Relaxed structures from a DFT study of a vacancy of O at the 180° domain wall on (100) in polar orthorhombic (Pca21) Hf0.5Zr0.5O2

They can include metastable forms and reference structures, such as a clean host or a free molecule. Learned potentials proposed many of the starting structures, and made any amorphous part.

The defect with the wall at one place (Hf32O127Zr32), relaxed in r2SCAN+rVV10:
191
Lattice="5.0629 5.039 0 -5.0629 5.039 0 0.1845 -0.3159 42.0486" pbc="T T T"
O -1.259 3.896 0.125
O 3.804 3.896 0.125
O -3.838 6.129 0.48
O 1.225 6.129 0.48
Hf -0.182 7.475 1.15
Hf -0.182 2.437 1.15
Zr -2.67 4.78 1.467
Zr 2.393 4.78 1.467
O -1.005 5.875 2.12
O 4.058 5.875 2.12
O 1.115 3.394 2.482
O 1.115 8.433 2.482
O -1.413 3.433 2.738
O -1.413 8.472 2.738
O -3.477 5.781 3.208
O 1.586 5.781 3.208
Hf -0.163 4.767 3.78
Hf -0.163 9.806 3.78
Zr 2.387 2.392 4.096
Zr 2.387 7.431 4.096
O -0.884 1.383 4.693
O -0.884 6.422 4.693
O 1.118 3.765 5.127
O 1.118 8.804 5.127
O -1.397 3.762 5.356
O 3.666 3.762 5.356
O -3.405 6.443 5.865
O 1.658 6.443 5.865
Hf -0.145 2.4 6.41
Hf -0.145 7.439 6.409
Zr -2.667 4.754 6.731
Zr 2.395 4.753 6.731
O -0.845 5.753 7.299
O 4.218 5.752 7.299
O 1.136 3.369 7.769
O 1.136 8.408 7.769
O -1.382 3.374 7.982
O -1.382 8.413 7.982
O -3.387 5.721 8.501
O 1.676 5.721 8.501
Hf -0.126 4.721 9.038
Hf -0.126 9.76 9.038
Zr 2.407 2.375 9.361
Zr 2.407 7.414 9.361
O -0.843 1.354 9.93
O -0.843 6.393 9.93
O 1.142 3.737 10.401
O 1.142 8.776 10.401
O -1.37 3.725 10.623
O 3.693 3.725 10.623
O -3.388 6.41 11.108
O 1.675 6.41 11.108
Hf -0.117 2.352 11.67
Hf -0.117 7.391 11.67
Zr -2.651 4.731 11.992
Zr 2.412 4.731 11.992
O -0.875 5.74 12.583
O 4.188 5.74 12.583
O 1.16 3.348 13.021
O 1.16 8.387 13.021
O -1.354 3.337 13.268
O -1.354 8.376 13.267
O -3.489 5.768 13.679
O 1.574 5.769 13.679
Hf -0.073 4.666 14.301
Hf -0.073 9.705 14.301
Zr 2.427 2.329 14.62
Zr 2.426 7.368 14.621
O -1.227 6.002 15.279
O 3.836 6.002 15.279
O -3.727 3.794 15.651
O 1.336 3.794 15.651
O -1.157 3.537 15.9
O -1.157 8.575 15.9
O 1.402 1.327 16.272
O 1.402 6.366 16.272
Zr -2.249 5.001 16.935
Zr 2.814 5 16.934
Hf 0.251 2.665 17.254
Hf 0.25 7.703 17.255
O -1.401 1.567 17.868
O -1.4 6.604 17.87
O -3.53 3.994 18.287
O 1.532 3.995 18.287
O -0.981 3.985 18.527
O 4.082 3.986 18.524
O 1.047 1.593 18.971
O 1.046 6.632 18.972
Zr -2.233 2.6 19.56
Zr 2.829 2.602 19.561
Hf -4.77 4.978 19.886
Hf 0.292 4.978 19.888
O -1.511 5.951 20.438
O 3.556 5.953 20.433
O -3.515 3.602 20.936
O 1.547 3.602 20.935
O -0.965 3.591 21.14
O -0.963 8.626 21.135
O 1.001 0.929 21.631
O 1.004 5.971 21.632
Zr -2.232 4.947 22.19
Zr 2.837 4.956 22.191
Hf 0.296 2.614 22.52
Hf 0.298 7.652 22.513
O -1.534 1.635 23.03
O -1.519 6.657 23.032
O -3.507 3.957 23.589
O 1.555 3.976 23.577
O 4.102 3.968 23.745
O -0.961 3.971 23.767
O 1.009 1.601 24.258
O 0.97 6.647 24.289
Zr -2.232 2.583 24.832
Zr 2.856 2.579 24.8
Hf -4.717 4.924 25.122
Hf 0.309 4.933 25.137
O -1.502 5.915 25.662
O 3.523 5.883 25.652
O 1.56 3.538 26.207
O -1.015 3.515 26.383
O -0.869 8.581 26.361
O 0.98 0.839 26.884
O 1.037 5.934 26.876
Zr -2.256 4.894 27.414
Zr 2.871 4.899 27.417
Hf 0.308 2.558 27.767
Hf 0.281 7.563 27.788
O -1.503 1.555 28.289
O -1.553 6.637 28.262
O -3.501 3.874 28.771
O 1.566 3.916 28.82
O -0.951 3.907 29.006
O 4.108 3.92 29.014
O 1.003 1.53 29.5
O 0.993 6.567 29.528
Zr -2.219 2.521 30.053
Zr 2.842 2.529 30.058
Hf -4.752 4.879 30.386
Hf 0.315 4.864 30.39
O -1.516 5.85 30.896
O 3.554 5.855 30.909
O -3.496 3.509 31.43
O 1.567 3.498 31.45
O -0.948 3.496 31.637
O -0.945 8.54 31.637
O 1.015 0.832 32.131
O 1.018 5.867 32.138
Zr -2.215 4.868 32.682
Zr 2.849 4.865 32.689
Hf 0.322 2.52 33.018
Hf 0.323 7.556 33.012
O -1.493 1.525 33.536
O -1.493 6.566 33.53
O -3.482 3.87 34.065
O 1.581 3.872 34.075
O -0.939 3.874 34.271
O 4.125 3.872 34.272
O 1.035 1.494 34.75
O 1.031 6.536 34.753
Zr -2.201 2.491 35.317
Zr 2.864 2.491 35.318
Hf -4.723 4.841 35.639
Hf 0.341 4.841 35.64
O -1.468 5.835 36.174
O 3.596 5.835 36.175
O -3.469 3.478 36.691
O 1.594 3.477 36.693
O -0.922 3.477 36.915
O -0.921 8.516 36.916
O 1.077 0.818 37.352
O 1.078 5.857 37.352
Zr 2.872 4.85 37.952
Zr -2.192 4.85 37.952
Hf 0.36 2.475 38.268
Hf 0.36 7.513 38.268
O -1.391 1.462 38.834
O -1.39 6.501 38.833
O -3.453 3.809 39.308
O 1.61 3.81 39.309
O -0.918 3.847 39.562
O 4.145 3.847 39.562
O 1.203 1.366 39.921
O 1.202 6.405 39.922
Zr -2.197 2.461 40.581
Zr 2.866 2.462 40.581
Hf -4.684 4.805 40.898
Hf 0.379 4.805 40.898
O -1.027 1.114 41.562
O -1.027 6.153 41.562
O 1.455 3.345 41.92
O 1.455 8.384 41.92

The defect with the wall at one place (Hf32O127Zr32), relaxed in r2SCAN+rVV10:
191
Lattice="5.0629 5.039 0 -5.0629 5.039 0 0.1845 -0.3159 42.0486" pbc="T T T"
O -1.283 3.876 0.133
O 3.78 3.876 0.134
O -3.86 6.121 0.476
O 1.203 6.121 0.476
Hf -0.187 2.443 1.156
Hf -0.187 7.481 1.156
Zr -2.679 4.796 1.463
Zr 2.384 4.796 1.463
O -1.023 5.895 2.128
O 4.04 5.895 2.128
O 1.098 3.43 2.487
O 1.098 8.469 2.487
O -1.424 3.46 2.746
O -1.424 8.499 2.746
O -3.49 5.825 3.21
O 1.573 5.825 3.21
Hf -0.183 4.818 3.781
Hf 4.88 4.818 3.781
Zr 2.366 2.441 4.098
Zr 2.366 7.48 4.098
O -0.895 1.446 4.697
O -0.895 6.485 4.697
O 1.101 3.831 5.135
O 1.101 8.87 5.135
O -1.419 3.833 5.357
O 3.644 3.832 5.358
O -3.422 6.52 5.878
O 1.641 6.519 5.878
Hf -0.163 2.486 6.409
Hf -0.163 7.525 6.409
Zr -2.685 4.831 6.733
Zr 2.378 4.83 6.733
O -0.861 5.839 7.298
O 4.203 5.838 7.297
O 1.109 3.467 7.783
O 1.109 8.507 7.782
O -1.405 3.467 7.976
O -1.406 8.506 7.979
O -3.389 5.821 8.521
O 1.674 5.82 8.519
Hf -0.153 4.842 9.033
Hf 4.909 4.842 9.033
Zr 2.384 2.491 9.367
Zr 2.383 7.529 9.364
O -0.837 1.501 9.915
O -0.833 6.542 9.917
O 1.117 3.877 10.419
O 1.117 8.916 10.418
O -1.402 3.878 10.591
O 3.663 3.875 10.598
O -3.373 6.572 11.158
O 1.693 6.576 11.155
Hf -0.146 2.519 11.659
Hf -0.141 7.565 11.659
Zr -2.667 4.861 11.988
Zr 2.395 4.861 11.996
O -0.808 0.811 12.536
O -0.829 5.869 12.532
O 1.127 3.477 13.048
O 1.123 8.54 13.059
O -1.385 3.5 13.203
O -1.388 8.537 13.225
O -3.333 5.819 13.811
O 1.688 5.831 13.767
Hf -0.145 4.872 14.27
Hf 4.938 4.875 14.294
Zr 2.404 2.522 14.609
Zr 2.367 7.574 14.594
O -0.788 1.549 15.162
O -0.825 6.568 15.162
O 1.142 3.932 15.671
O -1.443 3.915 15.825
O 3.754 3.939 15.844
O 1.684 1.57 16.391
O 1.722 6.65 16.39
Hf -0.141 2.571 16.889
Hf -0.096 7.602 16.886
Zr -2.631 4.936 17.246
Zr 2.419 4.915 17.235
O -0.827 0.896 17.797
O -0.776 5.902 17.771
O 1.146 8.617 18.233
O 1.149 3.547 18.283
O -1.363 3.554 18.476
O 3.697 3.557 18.468
O -3.345 5.91 19.028
O 1.717 5.907 19.004
Hf -0.107 4.923 19.529
Hf 4.953 4.93 19.522
Zr -2.632 2.571 19.854
Zr 2.425 2.582 19.858
O -0.803 1.579 20.418
O -0.799 6.62 20.408
O -3.898 3.954 20.889
O 1.165 3.965 20.909
O -1.353 3.954 21.103
O 3.712 3.958 21.102
O 1.713 1.615 21.639
O 1.717 6.65 21.631
Hf -0.097 2.607 22.161
Hf -0.095 7.644 22.153
Zr 2.435 4.949 22.485
Zr -2.628 4.951 22.479
O -0.811 5.971 23.049
O -0.812 0.934 23.054
O 1.167 3.589 23.532
O 1.167 8.63 23.523
O -1.345 3.601 23.746
O 3.719 3.599 23.745
O -3.357 5.951 24.237
O 1.702 5.954 24.235
Hf -0.092 4.975 24.79
Hf 4.972 4.974 24.789
Zr -2.628 2.596 25.112
Zr 2.435 2.596 25.113
O -0.852 1.586 25.708
O -0.851 6.625 25.708
O -3.881 3.977 26.144
O 1.181 3.979 26.146
O -1.332 3.99 26.392
O 3.731 3.989 26.393
O 1.596 1.559 26.805
O 1.597 6.598 26.805
Hf -0.053 2.659 27.422
Hf -0.052 7.697 27.422
Zr -2.616 4.997 27.739
Zr 2.447 4.997 27.74
O -1.205 1.323 28.407
O -1.206 6.362 28.407
O 1.352 3.535 28.773
O 1.352 8.574 28.773
O -1.141 3.79 29.028
O 3.922 3.789 29.028
O -3.641 5.999 29.396
O 1.422 6 29.395
Zr -2.235 2.327 30.057
Zr -2.234 7.366 30.057
Hf 0.266 4.666 30.373
Hf 0.265 9.705 30.373
O -1.378 5.77 31.001
O 3.685 5.77 31.001
O 1.544 3.336 31.406
O 1.544 8.375 31.405
O -0.97 3.35 31.66
O -0.97 8.389 31.66
O 1.071 0.703 32.089
O 1.071 5.742 32.089
Zr -2.223 4.731 32.685
Zr 2.841 4.731 32.685
Hf 0.307 2.348 33.005
Hf 0.307 7.387 33.005
O -1.478 6.403 33.575
O 3.585 6.402 33.576
O -3.506 3.721 34.048
O 1.557 3.721 34.048
O -0.956 3.732 34.285
O 4.107 3.732 34.285
O 1.043 1.346 34.737
O 1.043 6.385 34.737
Zr -2.221 2.373 35.32
Zr -2.221 7.412 35.32
Hf -4.747 4.72 35.636
Hf 0.315 4.72 35.636
O -1.469 5.734 36.193
O 3.594 5.735 36.193
O -3.493 3.38 36.687
O 1.57 3.38 36.687
O -0.949 3.377 36.928
O -0.949 8.416 36.928
O 1.06 0.73 37.351
O 1.061 5.769 37.351
Zr -2.211 4.769 37.954
Zr 2.852 4.769 37.954
Hf 0.337 2.387 38.268
Hf 0.337 7.426 38.268
O -1.411 1.379 38.854
O -1.411 6.417 38.854
O -3.485 3.742 39.305
O 1.578 3.742 39.305
O -0.944 3.776 39.571
O 4.119 3.776 39.571
O 1.181 1.308 39.927
O 1.181 6.347 39.927
Zr -2.228 2.41 40.589
Zr 2.835 2.41 40.589
Hf -4.721 4.764 40.895
Hf 0.342 4.764 40.895
O -1.046 1.086 41.582
O -1.046 6.125 41.582
O 1.435 3.331 41.922
O 1.436 8.37 41.922

The defect with the wall at one place (Hf32O127Zr32), relaxed in r2SCAN+rVV10:
191
Lattice="5.0629 5.039 0 -5.0629 5.039 0 0.1845 -0.3159 42.0486" pbc="T T T"
O -1.258 3.899 0.126
O 3.805 3.899 0.126
O -3.838 6.13 0.482
O 1.225 6.13 0.482
Hf -0.182 2.438 1.152
Hf -0.182 7.478 1.152
Zr -2.67 4.782 1.469
Zr 2.393 4.782 1.469
O -1.006 5.878 2.122
O 4.057 5.878 2.122
O 1.115 3.396 2.484
O 1.115 8.435 2.484
O -1.413 3.434 2.739
O -1.413 8.473 2.739
O -3.477 5.783 3.21
O 1.585 5.783 3.21
Hf -0.163 4.769 3.782
Hf -0.163 9.808 3.782
Zr 2.387 2.393 4.098
Zr 2.387 7.432 4.098
O -0.884 1.384 4.695
O -0.884 6.423 4.695
O 1.118 3.766 5.129
O 1.118 8.805 5.129
O -1.397 3.764 5.358
O 3.666 3.764 5.358
O -3.405 6.444 5.867
O 1.658 6.445 5.867
Hf -0.145 2.401 6.411
Hf -0.145 7.44 6.411
Zr -2.668 4.755 6.732
Zr 2.395 4.755 6.732
O -0.846 5.754 7.301
O 4.217 5.754 7.301
O 1.136 3.371 7.771
O 1.136 8.409 7.771
O -1.383 3.375 7.984
O -1.383 8.414 7.983
O -3.387 5.722 8.502
O 1.676 5.722 8.503
Hf -0.126 4.722 9.039
Hf -0.126 9.761 9.039
Zr 2.407 2.376 9.362
Zr 2.407 7.415 9.363
O -0.843 1.356 9.931
O -0.843 6.394 9.932
O 1.141 3.738 10.402
O 1.141 8.777 10.403
O -1.371 3.727 10.624
O 3.692 3.727 10.623
O -3.387 6.411 11.11
O 1.676 6.411 11.11
Hf -0.118 2.353 11.671
Hf -0.118 7.392 11.671
Zr -2.651 4.732 11.994
Zr 2.411 4.732 11.994
O -0.873 5.739 12.584
O 4.189 5.739 12.582
O 1.159 3.349 13.023
O 1.159 8.387 13.024
O -1.355 3.337 13.268
O -1.355 8.375 13.265
O -3.488 5.769 13.68
O 1.574 5.77 13.682
Hf -0.073 4.666 14.302
Hf -0.073 9.705 14.299
Zr 2.426 2.331 14.623
Zr 2.427 7.369 14.623
O -1.229 6.001 15.28
O 3.837 6.003 15.274
O -3.724 3.799 15.656
O 1.338 3.798 15.653
O -1.155 3.539 15.899
O -1.153 8.574 15.893
O 1.401 1.331 16.274
O 1.403 6.37 16.278
Zr -2.249 4.999 16.933
Zr 2.825 5.006 16.934
Hf 0.253 2.674 17.259
Hf 0.251 7.708 17.253
O -1.407 1.583 17.862
O -1.4 6.606 17.864
O -3.532 3.997 18.301
O 1.531 4.019 18.289
O -0.98 3.994 18.53
O 4.081 3.99 18.508
O 1.064 1.611 18.964
O 1.023 6.659 18.997
Zr 2.847 2.603 19.548
Zr -2.238 2.611 19.58
Hf -4.732 4.975 19.862
Hf 0.296 4.987 19.877
O 3.542 5.938 20.429
O -1.48 5.972 20.446
O 1.544 3.588 20.935
O -1.03 3.555 21.138
O -0.881 8.626 21.117
O 0.985 0.893 21.615
O 1.047 5.992 21.607
Zr -2.269 4.93 22.164
Zr 2.861 4.938 22.167
Hf 0.291 2.596 22.512
Hf 0.262 7.599 22.536
O -1.507 1.588 23.047
O -1.559 6.669 23.023
O -3.519 3.909 23.515
O 1.548 3.95 23.562
O -0.968 3.945 23.757
O 4.091 3.955 23.766
O 0.992 1.562 24.244
O 0.983 6.599 24.273
Zr -2.235 2.558 24.801
Zr 2.825 2.565 24.808
Hf -4.77 4.918 25.136
Hf 0.297 4.902 25.14
O -1.532 5.887 25.648
O 3.537 5.891 25.659
O -3.514 3.547 26.178
O 1.548 3.536 26.199
O -0.966 3.531 26.383
O -0.963 8.575 26.384
O 0.994 0.869 26.883
O 0.997 5.904 26.89
Zr -2.232 4.903 27.43
Zr 2.832 4.901 27.438
Hf 0.302 2.558 27.767
Hf 0.303 7.595 27.761
O -1.519 1.568 28.279
O -1.52 6.609 28.274
O -3.5 3.908 28.818
O 1.563 3.91 28.827
O -0.956 3.915 29.009
O 4.107 3.913 29.011
O 1.002 1.535 29.509
O 0.999 6.577 29.512
Zr -2.22 2.528 30.06
Zr 2.845 2.528 30.061
Hf -4.747 4.877 30.39
Hf 0.316 4.878 30.391
O -1.513 5.854 30.904
O 3.551 5.855 30.904
O -3.493 3.506 31.448
O 1.571 3.504 31.45
O -0.943 3.502 31.638
O -0.943 8.541 31.638
O 1.018 0.834 32.135
O 1.019 5.873 32.135
Zr -2.212 4.869 32.688
Zr 2.852 4.869 32.688
Hf 0.326 2.523 33.018
Hf 0.326 7.562 33.018
O -1.492 1.53 33.534
O -1.491 6.569 33.534
O -3.479 3.876 34.074
O 1.584 3.876 34.075
O -0.936 3.876 34.272
O 4.127 3.876 34.272
O 1.036 1.499 34.753
O 1.035 6.538 34.754
Zr -2.197 2.494 35.319
Zr 2.866 2.494 35.319
Hf -4.72 4.844 35.642
Hf 0.343 4.844 35.642
O -1.466 5.838 36.176
O 3.598 5.838 36.176
O -3.467 3.48 36.694
O 1.596 3.48 36.695
O -0.919 3.48 36.917
O -0.919 8.519 36.917
O 1.079 0.82 37.354
O 1.079 5.859 37.354
Zr -2.189 4.853 37.954
Zr 2.874 4.853 37.954
Hf 0.362 2.477 38.27
Hf 0.362 7.516 38.27
O -1.389 1.465 38.834
O -1.389 6.504 38.834
O -3.451 3.813 39.311
O 1.612 3.813 39.311
O -0.916 3.851 39.563
O 4.147 3.851 39.563
O 1.203 1.369 39.924
O 1.203 6.408 39.924
Zr -2.195 2.465 40.582
Zr 2.868 2.465 40.582
Hf -4.682 4.808 40.9
Hf 0.381 4.808 40.9
O -1.026 1.117 41.563
O -1.026 6.155 41.563
O 1.457 3.347 41.922
O 1.457 8.386 41.922

The defect with the wall at one place (Hf32O127Zr32), relaxed in r2SCAN+rVV10:
191
Lattice="5.0629 5.039 0 -5.0629 5.039 0 0.1845 -0.3159 42.0486" pbc="T T T"
O -1.264 3.892 0.13
O 3.799 3.892 0.13
O -3.841 6.139 0.47
O 1.221 6.139 0.47
Hf -0.167 2.462 1.156
Hf -0.167 7.501 1.156
Zr -2.659 4.817 1.462
Zr 2.404 4.817 1.462
O -1.002 5.915 2.124
O 4.061 5.915 2.124
O 1.119 3.45 2.483
O 1.119 8.489 2.483
O -1.402 3.482 2.743
O -1.402 8.521 2.744
O -3.469 5.847 3.202
O 1.594 5.847 3.202
Hf -0.161 4.839 3.781
Hf 4.902 4.839 3.781
Zr 2.389 2.461 4.097
Zr 2.389 7.5 4.098
O -0.873 1.466 4.694
O -0.873 6.505 4.694
O 1.126 3.853 5.129
O 1.126 8.892 5.129
O -1.394 3.853 5.356
O 3.669 3.853 5.356
O -3.401 6.539 5.87
O 1.662 6.539 5.87
Hf -0.136 2.509 6.41
Hf -0.137 7.548 6.41
Zr -2.659 4.854 6.733
Zr 2.405 4.855 6.733
O -0.839 0.827 7.297
O -0.84 5.866 7.297
O 1.137 3.492 7.775
O 1.137 8.531 7.776
O -1.377 3.495 7.981
O -1.377 8.534 7.98
O -3.37 5.848 8.509
O 1.694 5.849 8.509
Hf -0.125 4.867 9.036
Hf 4.938 4.867 9.036
Zr 2.411 2.512 9.365
Zr 2.411 7.551 9.365
O -0.819 1.518 9.921
O -0.819 6.557 9.921
O -3.914 3.9 10.408
O 1.149 3.9 10.406
O -1.368 3.894 10.608
O 3.694 3.894 10.607
O -3.364 6.59 11.137
O 1.698 6.59 11.137
Hf -0.111 2.548 11.667
Hf -0.111 7.587 11.667
Zr -2.642 4.89 11.992
Zr 2.421 4.89 11.991
O -0.824 0.872 12.556
O -0.824 5.911 12.556
O 1.154 3.529 13.034
O 1.154 8.567 13.038
O 3.705 3.54 13.248
O -1.357 3.542 13.251
O -3.371 5.893 13.741
O 1.694 5.895 13.74
Hf -0.104 4.916 14.298
Hf 4.957 4.916 14.297
Zr 2.421 2.539 14.622
Zr 2.423 7.578 14.624
O -0.859 1.532 15.208
O -0.861 6.57 15.211
O -3.893 3.926 15.663
O 1.17 3.923 15.651
O -1.343 3.933 15.897
O 3.718 3.934 15.887
O 1.59 1.501 16.311
O 1.585 6.546 16.307
Hf -0.064 2.6 16.931
Hf -0.067 7.642 16.923
Zr 2.439 4.944 17.249
Zr -2.627 4.933 17.254
O -1.229 1.28 17.904
O -1.213 6.301 17.907
O 1.343 3.475 18.278
O 1.336 8.503 18.311
O -1.154 3.735 18.533
O 3.912 3.735 18.51
O -3.632 5.948 18.891
O 1.397 5.938 18.89
Zr -2.227 7.315 19.546
Zr -2.271 2.285 19.583
Hf 0.252 4.612 19.864
Hf 0.285 9.65 19.87
O -1.362 5.729 20.507
O 3.655 5.695 20.489
O 1.527 3.276 20.913
O -1.048 3.26 21.146
O -0.911 8.327 21.13
O -4.038 5.657 21.582
O 1.106 5.737 21.553
Zr -2.267 4.661 22.16
Zr 2.857 4.673 22.162
Hf 0.284 2.293 22.506
Hf 0.261 7.298 22.519
O 3.569 6.34 23.073
O -1.544 6.378 23.051
O -3.527 3.63 23.493
O 1.535 3.675 23.54
O -0.974 3.676 23.758
O -0.976 8.725 23.765
O 1.004 1.29 24.232
O 0.997 6.324 24.253
Zr -2.246 2.314 24.8
Zr -2.246 7.36 24.806
Hf 0.283 4.65 25.134
Hf 0.277 9.705 25.13
O -1.528 5.654 25.654
O 3.538 5.657 25.664
O 1.538 3.308 26.192
O 1.538 8.357 26.171
O -0.981 3.302 26.385
O -0.978 8.346 26.386
O -4.079 5.688 26.876
O 0.988 5.685 26.882
Zr -2.241 4.695 27.427
Zr 2.823 4.693 27.435
Hf 0.292 2.341 27.764
Hf 0.293 7.378 27.759
O -1.532 6.403 28.277
O 3.531 6.402 28.282
O -3.516 3.711 28.812
O 1.547 3.712 28.822
O -0.967 3.719 29.009
O -0.966 8.757 29.01
O 0.996 1.345 29.508
O 0.993 6.386 29.509
Zr -2.236 2.353 30.059
Zr -2.234 7.391 30.06
Hf -4.763 4.695 30.388
Hf 0.3 4.696 30.389
O -1.52 5.686 30.903
O 3.543 5.687 30.903
O 1.56 3.344 31.449
O 1.559 8.384 31.447
O -0.959 3.342 31.639
O -0.959 8.381 31.64
O 1.001 0.68 32.133
O 1.002 5.719 32.133
Zr -2.222 4.729 32.687
Zr 2.841 4.728 32.687
Hf 0.315 2.376 33.016
Hf 0.315 7.414 33.017
O -1.508 1.395 33.536
O -1.508 6.434 33.536
O -3.496 3.748 34.071
O 1.567 3.749 34.072
O 4.116 3.75 34.273
O -0.947 3.75 34.273
O 1.027 1.378 34.754
O 1.026 6.417 34.754
Zr -2.215 2.388 35.319
Zr -2.215 7.427 35.319
Hf -4.736 4.733 35.642
Hf 0.326 4.733 35.642
O -1.474 5.74 36.177
O 3.589 5.74 36.177
O -3.479 3.388 36.694
O 1.584 3.388 36.694
O -0.936 3.389 36.92
O -0.936 8.428 36.92
O 1.062 0.736 37.355
O 1.062 5.775 37.355
Zr -2.199 4.78 37.954
Zr 2.864 4.78 37.954
Hf 0.351 2.403 38.271
Hf 0.351 7.442 38.27
O -1.404 1.395 38.845
O -1.404 6.434 38.845
O -3.47 3.76 39.306
O 1.593 3.76 39.307
O -0.929 3.791 39.566
O 4.134 3.791 39.566
O 1.192 1.326 39.924
O 1.192 6.365 39.924
Zr -2.214 2.425 40.59
Zr 2.849 2.425 40.59
Hf -4.706 4.779 40.895
Hf 0.357 4.779 40.895
O -1.03 1.103 41.578
O -1.03 6.142 41.578
O 1.455 3.349 41.92
O 1.454 8.388 41.92

The defect with the wall at one place (Hf32O127Zr32), relaxed in r2SCAN+rVV10:
191
Lattice="5.0629 5.039 0 -5.0629 5.039 0 0.1845 -0.3159 42.0486" pbc="T T T"
O -1.266 3.898 0.127
O 3.796 3.898 0.127
O -3.847 6.128 0.485
O 1.216 6.128 0.485
Hf -0.191 2.437 1.151
Hf -0.191 7.476 1.151
Zr -2.678 4.779 1.469
Zr 2.384 4.779 1.469
O -1.013 5.874 2.124
O 4.05 5.874 2.124
O 1.106 3.392 2.486
O 1.106 8.431 2.486
O -1.421 3.431 2.739
O -1.421 8.47 2.739
O -3.483 5.778 3.214
O 1.58 5.778 3.214
Hf -0.171 4.764 3.782
Hf -0.171 9.803 3.782
Zr 2.38 2.389 4.098
Zr 2.38 7.428 4.098
O -0.888 1.383 4.696
O -0.888 6.421 4.696
O 1.11 3.762 5.133
O 1.11 8.801 5.133
O -1.404 3.761 5.356
O 3.659 3.761 5.357
O -3.406 6.442 5.873
O 1.657 6.442 5.873
Hf -0.151 2.397 6.411
Hf -0.151 7.436 6.411
Zr -2.673 4.748 6.734
Zr 2.39 4.748 6.734
O -0.843 5.742 7.298
O 4.22 5.742 7.297
O 1.129 3.364 7.778
O 1.129 8.403 7.778
O -1.391 3.365 7.978
O -1.39 8.404 7.978
O -3.38 5.711 8.516
O 1.684 5.711 8.516
Hf -0.132 4.716 9.036
Hf -0.132 9.755 9.036
Zr 2.406 2.37 9.366
Zr 2.406 7.41 9.366
O -0.826 1.365 9.918
O -0.826 6.404 9.918
O 1.138 3.737 10.413
O 1.138 8.776 10.413
O -1.375 3.733 10.604
O 3.688 3.732 10.606
O -3.358 6.421 11.145
O 1.704 6.421 11.145
Hf -0.121 2.36 11.664
Hf -0.121 7.399 11.664
Zr -2.649 4.712 11.995
Zr 2.414 4.712 11.995
O -0.81 5.705 12.548
O 4.254 5.704 12.546
O 1.153 3.323 13.041
O 1.152 8.362 13.041
O -1.365 3.329 13.232
O -1.364 8.37 13.236
O -3.355 5.671 13.771
O 1.708 5.672 13.769
Hf -0.105 4.677 14.294
Hf -0.106 9.717 14.294
Zr 2.428 2.336 14.623
Zr 2.425 7.374 14.618
O -0.817 1.316 15.179
O -0.809 6.357 15.186
O 1.162 3.701 15.668
O 1.158 8.736 15.67
O -1.352 3.689 15.866
O 3.713 3.683 15.88
O -3.36 6.371 16.371
O 1.711 6.378 16.379
Hf -0.1 2.309 16.92
Hf -0.097 7.353 16.93
Zr -2.636 4.682 17.241
Zr 2.44 4.69 17.261
O -0.86 5.7 17.838
O 4.242 5.681 17.834
O 1.183 3.286 18.281
O 1.177 8.342 18.301
O -1.334 3.295 18.498
O -1.33 8.339 18.534
O -3.433 5.705 18.947
O 1.577 5.707 18.933
Hf -0.068 4.618 19.536
Hf -0.032 9.674 19.589
Zr 2.457 2.28 19.857
Zr 2.41 7.347 19.855
O -1.194 5.97 20.546
O 3.828 5.957 20.531
O 1.341 3.726 20.909
O -1.205 3.484 21.134
O -1.079 8.564 21.145
O 1.343 1.206 21.474
O 1.426 6.371 21.514
Zr -2.256 4.948 22.175
Zr 2.825 4.974 22.165
Hf 0.248 2.604 22.487
Hf 0.236 7.642 22.496
O -1.4 1.518 23.124
O -1.446 6.583 23.103
O -3.551 3.938 23.48
O 1.519 3.948 23.518
O -0.991 3.937 23.763
O 4.064 3.947 23.777
O 1.04 1.542 24.195
O 1.038 6.577 24.215
Zr -2.249 2.554 24.797
Zr 2.815 2.562 24.799
Hf -4.79 4.94 25.118
Hf 0.282 4.926 25.123
O -1.513 5.912 25.674
O 3.549 5.918 25.684
O -3.533 3.567 26.152
O 1.531 3.559 26.172
O -0.982 3.545 26.384
O -0.98 8.59 26.388
O 1.001 0.895 26.859
O 1.003 5.931 26.865
Zr -2.246 4.912 27.424
Zr 2.818 4.91 27.434
Hf 0.286 2.567 27.756
Hf 0.285 7.604 27.752
O -1.521 1.57 28.284
O -1.523 6.61 28.28
O -3.518 3.912 28.805
O 1.545 3.913 28.814
O -0.973 3.921 29.01
O 4.09 3.919 29.012
O 0.995 1.537 29.499
O 0.993 6.578 29.501
Zr -2.234 2.533 30.055
Zr 2.83 2.531 30.056
Hf -4.761 4.885 30.384
Hf 0.302 4.885 30.385
O -1.522 5.863 30.905
O 3.542 5.864 30.905
O -3.507 3.514 31.441
O 1.556 3.512 31.443
O -0.957 3.508 31.637
O -0.957 8.547 31.638
O 1.008 0.842 32.13
O 1.008 5.881 32.13
Zr -2.225 4.874 32.684
Zr 2.838 4.874 32.684
Hf 0.312 2.528 33.013
Hf 0.312 7.567 33.013
O -1.502 1.533 33.534
O -1.502 6.572 33.534
O -3.492 3.879 34.07
O 1.571 3.879 34.071
O -0.948 3.88 34.272
O 4.115 3.88 34.272
O 1.025 1.501 34.751
O 1.024 6.541 34.751
Zr -2.209 2.496 35.316
Zr 2.854 2.496 35.316
Hf -4.731 4.848 35.639
Hf 0.332 4.848 35.639
O -1.476 5.841 36.176
O 3.587 5.842 36.176
O -3.478 3.483 36.692
O 1.585 3.483 36.692
O -0.929 3.482 36.917
O -0.93 8.521 36.917
O 1.069 0.823 37.353
O 1.069 5.862 37.353
Zr -2.199 4.855 37.952
Zr 2.864 4.855 37.952
Hf 0.352 2.48 38.268
Hf 0.352 7.519 38.268
O -1.398 1.466 38.835
O -1.398 6.505 38.835
O -3.46 3.813 39.31
O 1.602 3.813 39.31
O -0.925 3.852 39.563
O 4.138 3.852 39.563
O 1.194 1.369 39.925
O 1.194 6.409 39.925
Zr -2.203 2.465 40.581
Zr 2.859 2.465 40.581
Hf -4.691 4.808 40.899
Hf 0.372 4.808 40.899
O -1.035 1.116 41.564
O -1.035 6.155 41.564
O 1.447 3.346 41.922
O 1.447 8.385 41.922
